Relaxed crystal structures

Ca3Fe2O5Cl2 (I4/mmm), relaxed in r2SCAN+U+rVV10:
{"group": "I4/mmm", "cell": {"a": 3.86, "c": 22.87}, "sites": [["Ca", "2a", 0, 0, 0], ["Ca", "4e", 0, 0, 0.1554], ["Fe", "4e", 0, 0, 0.4179], ["O", "2b", 0, 0, 0.5], ["O", "8g", 0, 0.5, 0.0932], ["Cl", "4e", 0, 0, 0.2948]]}

CaFe3O5 (Cmcm), relaxed in r2SCAN+U+rVV10:
{"group": "Cmcm", "cell": {"a": 3.025, "b": 10.071, "c": 12.546}, "sites": [["Fe", "4a", 0, 0, 0], ["Fe", "8f", 0, 0.267, 0.11], ["Ca", "4c", 0, 0.5214, 0.25], ["O", "4c", 0, 0.1926, 0.25], ["O", "8f", 0, 0.349, 0.5528], ["O", "8f", 0, 0.0969, 0.636]]}

Ca2Fe2O5 (C2), relaxed in r2SCAN+U+rVV10:
{"group": "I2", "cell": {"a": 5.623, "b": 5.332, "c": 7.97, "beta": 92.26}, "sites": [["Ca", "2a", 0, 0.5636, 0], ["Ca", "2b", 0.5, 0.024, 0], ["Fe", "4c", -0.0359, 0.0517, 0.2295], ["O", "2a", 0, 0.1213, 0], ["O", "4c", 0.1815, 0.2202, 0.36], ["O", "4c", 0.837, 0.7272, 0.2577]]}

Ca2Fe2O5 (Pmc21), relaxed in r2SCAN+U+rVV10:
{"group": "Pmc2_1", "cell": {"a": 7.44, "b": 5.63, "c": 5.404}, "sites": [["Ca", "4c", 0.2184, 0.2019, 0], ["Fe", "2a", 0, 0.263, 0.4742], ["Fe", "2b", 0.5, 0.3352, 0.5359], ["O", "2a", 0, 0.0334, 0.7445], ["O", "2a", 0, 0.4561, 0.1738], ["O", "2b", 0.5, 0.3554, 0.8905], ["O", "4c", 0.282, 0.2048, 0.4461]]}

CaFe2O4 (Fd-3m), relaxed in r2SCAN+U+rVV10:
{"group": "Fd-3m", "origin": 2, "cell": {"a": 8.784}, "sites": [["Ca", "8a", 0.125, 0.125, 0.125], ["Fe", "16d", 0.5, 0.5, 0.5], ["O", "32e", 0.2679, 0.2679, 0.2679]]}

Fe2O3 (Pbcn), relaxed in r2SCAN+U+rVV10:
{"group": "Pbcn", "cell": {"a": 7.405, "b": 5.057, "c": 5.227}, "sites": [["Fe", "8d", 0.1133, 0.7521, 0.0277], ["O", "8d", 0.8462, 0.6071, 0.1002], ["O", "4c", 0, 0.0476, 0.25]]}

CaFeO2 (P-4m2), relaxed in r2SCAN+U+rVV10:
{"group": "P-4m2", "cell": {"a": 3.916, "c": 3.222}, "sites": [["Ca", "1a", 0, 0, 0], ["Fe", "1c", 0.5, 0.5, 0.5], ["O", "2g", 0, 0.5, 0.4315]]}

Ca2Fe2O5 (I-42m), relaxed in r2SCAN+U+rVV10:
{"group": "I-42m", "cell": {"a": 5.085, "c": 8.891}, "sites": [["Ca", "4c", 0, 0.5, 0], ["Fe", "4e", 0, 0, 0.2173], ["O", "2a", 0, 0, 0], ["O", "8i", 0.2163, 0.2163, 0.3319]]}
